Relaxed crystal structures

Ru3P4 (P-6m2), relaxed in r2SCAN+rVV10:
{"group": "P-6m2", "cell": {"a": 3.484, "c": 10.008}, "sites": [["Ru", "1a", 0, 0, 0], ["Ru", "2g", 0, 0, 0.2754], ["P", "2h", "1/3", "2/3", 0.128], ["P", "2i", "2/3", "1/3", 0.3886]]}

Ru3P4 (C2/m), relaxed in r2SCAN+rVV10:
{"group": "C2/m", "cell": {"a": 11.627, "b": 3.087, "c": 6.002, "beta": 115.13}, "sites": [["Ru", "2a", 0, 0, 0], ["Ru", "4i", 0.2665, 0, 0.3131], ["P", "4i", 0.0819, 0, 0.4396], ["P", "4i", 0.6517, 0, 0.9782]]}

Ru3P4 (Pmn21), relaxed in r2SCAN+rVV10:
{"group": "Pmn2_1", "cell": {"a": 2.907, "b": 13.152, "c": 5.311}, "sites": [["Ru", "2a", 0, 0.673, 0.0014], ["Ru", "2a", 0, 0.1088, 0.0122], ["Ru", "2a", 0, 0.6045, 0.5], ["P", "2a", 0, 0.8304, 0.1827], ["P", "2a", 0, 0.9432, 0.8474], ["P", "2a", 0, 0.2725, 0.1862], ["P", "2a", 0, 0.451, 0.6894]]}

Ru3P4 (I4122), relaxed in r2SCAN+rVV10:
{"group": "I4_122", "cell": {"a": 5.455, "c": 13.458}, "sites": [["Ru", "4a", 0, 0, 0], ["Ru", "8c", 0, 0, 0.3548], ["P", "8d", 0.3217, 0.3217, 0], ["P", "8f", 0.846, 0.25, 0.125]]}

Ru3P4 (C2/m), relaxed in r2SCAN+rVV10:
{"group": "C2/m", "cell": {"a": 116.461, "b": 3.059, "c": 6.036, "beta": 93.5}, "sites": [["Ru", "2a", 0, 0, 0], ["Ru", "4i", 0.5214, 0, 0.5252], ["Ru", "4i", 0.0429, 0, 0.0505], ["Ru", "4i", 0.5643, 0, 0.5758], ["Ru", "4i", 0.0857, 0, 0.1006], ["Ru", "4i", 0.607, 0, 0.625], ["Ru", "4i", 0.6306, 0, 0.5605], ["Ru", "4i", 0.1287, 0, 0.1516], ["Ru", "4i", 0.6542, 0, 0.6874], ["Ru", "4i", 0.1534, 0, 0.0958], ["Ru", "4i", 0.6779, 0, 0.614], ["Ru", "4i", 0.1777, 0, 0.2033], ["Ru", "4i", 0.7018, 0, 0.7387], ["Ru", "4i", 0.202, 0, 0.1498], ["Ru", "4i", 0.7258, 0, 0.6727], ["Ru", "4i", 0.2261, 0, 0.2619], ["Ru", "4i", 0.2502, 0, 0.2064], ["P", "4i", 0.007, 0, 0.3812], ["P", "4i", 0.5144, 0, 0.8898], ["P", "4i", 0.5284, 0, 0.1605], ["P", "4i", 0.0358, 0, 0.6694], ["P", "4i", 0.0498, 0, 0.4317], ["P", "4i", 0.5572, 0, 0.9403], ["P", "4i", 0.5712, 0, 0.2113], ["P", "4i", 0.0787, 0, 0.7192], ["P", "4i", 0.0927, 0, 0.4822], ["P", "4i", 0.5999, 0, 0.9893], ["P", "4i", 0.6144, 0, 0.262], ["P", "4i", 0.121, 0, 0.787], ["P", "4i", 0.6388, 0, 0.9291], ["P", "4i", 0.1449, 0, 0.4389], ["P", "4i", 0.6629, 0, 0.3346], ["P", "4i", 0.1687, 0, 0.8402], ["P", "4i", 0.6869, 0, 0.9856], ["P", "4i", 0.1927, 0, 0.4934], ["P", "4i", 0.7109, 0, 0.3898], ["P", "4i", 0.2167, 0, 0.8957], ["P", "4i", 0.735, 0, 0.0422], ["P", "4i", 0.2408, 0, 0.5504]]}

Ru3P4 (P21/m), relaxed in r2SCAN+rVV10:
{"group": "P2_1/m", "cell": {"a": 8.23, "b": 3.061, "c": 8.046, "beta": 98.49}, "sites": [["Ru", "2e", 0.6482, 0.25, 0.349], ["Ru", "2e", 0.3419, 0.25, 0.1393], ["Ru", "2e", 0.8664, 0.25, 0.659], ["P", "2e", 0.0585, 0.25, 0.099], ["P", "2e", 0.5706, 0.25, 0.6287], ["P", "2e", 0.6267, 0.25, 0.0656], ["P", "2e", 0.1285, 0.25, 0.5758]]}

Ru3P4 (P21/m), relaxed in r2SCAN+rVV10:
{"group": "P2_1/m", "cell": {"a": 5.926, "b": 3.409, "c": 10.216, "beta": 101.61}, "sites": [["Ru", "2e", 0.7972, 0.25, 0.0025], ["Ru", "2e", 0.7909, 0.25, 0.2783], ["Ru", "2e", 0.6265, 0.25, 0.7283], ["P", "2e", 0.4566, 0.25, 0.0968], ["P", "2e", 1.0219, 0.25, 0.8369], ["P", "2e", 0.1955, 0.25, 0.3651], ["P", "2e", 0.2808, 0.25, 0.5831]]}

Ru3P4 (C2/c), relaxed in r2SCAN+rVV10:
{"group": "C2/c", "cell": {"a": 10.924, "b": 7.006, "c": 5.339, "beta": 86.15}, "sites": [["Ru", "4e", 0, 0.1283, 0.25], ["Ru", "8f", 0.2745, 0.096, 0.292], ["P", "8f", 0.0808, 0.4028, 0.4298], ["P", "8f", 0.1425, 0.1423, 0.9143]]}

Ru3P4 (Pm), relaxed in r2SCAN+rVV10:
{"group": "Pm", "cell": {"a": 5.329, "b": 34.323, "c": 5.934, "beta": 90.06}, "sites": [["Ru", "1a", 0, 0, 0.954], ["Ru", "1a", 0.5022, 0, 0.0464], ["P", "1a", 0.1925, 0, 0.3173], ["P", "1a", 0.6837, 0, 0.671], ["Ru", "2c", 0.0056, 0.0464, 0.5454], ["Ru", "2c", 0.5064, 0.0504, 0.4523], ["P", "2c", 0.3157, 0.0483, 0.82], ["P", "2c", 0.8197, 0.0491, 0.1727], ["Ru", "2c", 0.0019, 0.0992, 0.9484], ["Ru", "2c", 0.5002, 0.0962, 0.043], ["P", "2c", 0.1833, 0.097, 0.3256], ["P", "2c", 0.6927, 0.0971, 0.6789], ["Ru", "2c", 0.0064, 0.1485, 0.5403], ["Ru", "2c", 0.5044, 0.1429, 0.4504], ["P", "2c", 0.3203, 0.146, 0.8235], ["P", "2c", 0.812, 0.1453, 0.179], ["Ru", "2c", -0.0061, 0.191, 0.9514], ["Ru", "2c", 0.4951, 0.1975, 0.0491], ["P", "2c", 0.1858, 0.1947, 0.3117], ["P", "2c", 0.6813, 0.194, 0.666], ["Ru", "2c", 0.0139, 0.2412, 0.5533], ["Ru", "2c", 0.5139, 0.2493, 0.4634], ["P", "2c", 0.3119, 0.2443, 0.8306], ["P", "2c", 0.8098, 0.2426, 0.1627], ["Ru", "2c", 0.0066, 0.2939, 0.9615], ["P", "2c", 0.208, 0.2888, 0.3145], ["P", "2c", 0.7691, 0.2933, 0.6395], ["Ru", "2c", 0.5015, 0.3345, 0.4632], ["P", "2c", 0.3369, 0.335, 0.8379], ["P", "2c", 0.6697, 0.3339, 0.0887], ["Ru", "2c", 0.0011, 0.376, 0.9623], ["P", "2c", 0.1631, 0.3758, 0.3355], ["P", "2c", 0.8381, 0.3762, 0.5866], ["Ru", "2c", 0.501, 0.4171, 0.4606], ["P", "2c", 0.3375, 0.4172, 0.835], ["P", "2c", 0.6657, 0.4171, 0.0867], ["Ru", "2c", 0.0018, 0.4586, 0.9606], ["P", "2c", 0.1655, 0.4586, 0.3346], ["P", "2c", 0.8373, 0.4586, 0.5865], ["Ru", "1b", 0.5015, 0.5, 0.4608], ["P", "1b", 0.3374, 0.5, 0.835], ["P", "1b", 0.6657, 0.5, 0.0864]]}

Ru3P4 (Pnma), relaxed in r2SCAN+rVV10:
{"group": "Pnma", "cell": {"a": 20.161, "b": 3.4, "c": 5.917}, "sites": [["Ru", "4c", 0.0014, 0.25, 0.796], ["Ru", "4c", 0.1384, 0.25, 0.6945], ["Ru", "4c", 0.8655, 0.25, 0.7194], ["P", "4c", 0.048, 0.25, 0.4235], ["P", "4c", 0.9184, 0.25, 0.0773], ["P", "4c", 0.182, 0.25, 0.0706], ["P", "4c", 0.7925, 0.25, 0.4262]]}

Ru3P4 (P-1), relaxed in r2SCAN+rVV10:
{"group": "P-1", "cell": {"a": 6.023, "b": 9.263, "c": 6.75, "alpha": 117.5, "beta": 104.13, "gamma": 104.83}, "sites": [["Ru", "1a", 0, 0, 0], ["Ru", "2i", -0.0025, 0.3347, -0.0038], ["Ru", "2i", 0.5268, 0.2078, 0.3044], ["Ru", "2i", 0.5357, 0.5255, 0.3086], ["Ru", "2i", 0.5352, 0.8459, 0.3258], ["P", "2i", 0.1517, 0.1746, 0.4307], ["P", "2i", 0.1587, 0.5032, 0.435], ["P", "2i", 0.1821, 0.844, 0.4543], ["P", "2i", 0.2962, 0.2086, 0.9674], ["P", "2i", 0.2978, 0.5398, 0.9747], ["P", "2i", 0.3229, 0.8857, 1.0048]]}

Ru3P4 (Pbam), relaxed in r2SCAN+rVV10:
{"group": "Pbam", "cell": {"a": 5.321, "b": 13.211, "c": 2.898}, "sites": [["Ru", "2d", 0, 0.5, 0.5], ["Ru", "4g", 0.0118, 0.212, 0], ["P", "4g", 0.1697, 0.9436, 0], ["P", "4h", 0.3332, 0.1641, 0.5]]}

Ru3P4 (Pmn21), relaxed in r2SCAN+rVV10:
{"group": "Pmn2_1", "cell": {"a": 3.063, "b": 21.112, "c": 6.027}, "sites": [["Ru", "2a", 0, 0.0591, 0.0013], ["Ru", "2a", 0, 0.2956, 0], ["Ru", "2a", 0, 0.4304, 0.0891], ["Ru", "2a", 0, 0.5627, -0.0018], ["Ru", "2a", 0, 0.6931, 0.0934], ["Ru", "2a", 0, 0.8236, 0.0021], ["P", "2a", 0, 0.0206, 0.374], ["P", "2a", 0, 0.0979, 0.628], ["P", "2a", 0, 0.2534, 0.3566], ["P", "2a", 0, 0.3844, 0.7336], ["P", "2a", 0, 0.5162, 0.3564], ["P", "2a", 0, 0.6485, 0.7356], ["P", "2a", 0, 0.7827, 0.3739], ["P", "2a", 0, 0.8629, 0.6292]]}
